Relaxed crystal structures

LiGe3SbTe5 (R3m), relaxed in r2SCAN+rVV10:
{"group": "R3m", "cell": {"a": 4.227, "c": 53.209}, "sites": [["Li", "3a", 0, 0, 0], ["Ge", "3a", 0, 0, 0.1959], ["Ge", "3a", 0, 0, 0.3972], ["Ge", "3a", 0, 0, 0.7963], ["Sb", "3a", 0, 0, 0.6009], ["Te", "3a", 0, 0, 0.102], ["Te", "3a", 0, 0, 0.3032], ["Te", "3a", 0, 0, 0.5014], ["Te", "3a", 0, 0, 0.7027], ["Te", "3a", 0, 0, 0.9003]]}

Ba2GeTe4 (P21/m), relaxed in r2SCAN+rVV10:
{"group": "P2_1/m", "cell": {"a": 7.675, "b": 7.632, "c": 9.54, "beta": 108.34}, "sites": [["Ba", "2e", 0.2318, 0.25, 0.0574], ["Ba", "2e", 0.2633, 0.25, 0.5673], ["Ge", "2e", 0.7841, 0.25, 0.2011], ["Te", "2e", 0.5976, 0.25, 0.3859], ["Te", "2e", 0.6103, 0.25, 0.9201], ["Te", "4f", -0.007, 0.0113, 0.7378]]}

LiGeSbTe3 (P3m1), relaxed in r2SCANh:
{"group": "P3m1", "cell": {"a": 4.266, "c": 10.705}, "sites": [["Li", "1a", 0, 0, 0], ["Ge", "1b", "1/3", "2/3", 0.3175], ["Sb", "1c", "2/3", "1/3", 0.6728], ["Te", "1a", 0, 0, 0.506], ["Te", "1b", "1/3", "2/3", 0.8468], ["Te", "1c", "2/3", "1/3", 0.1789]]}
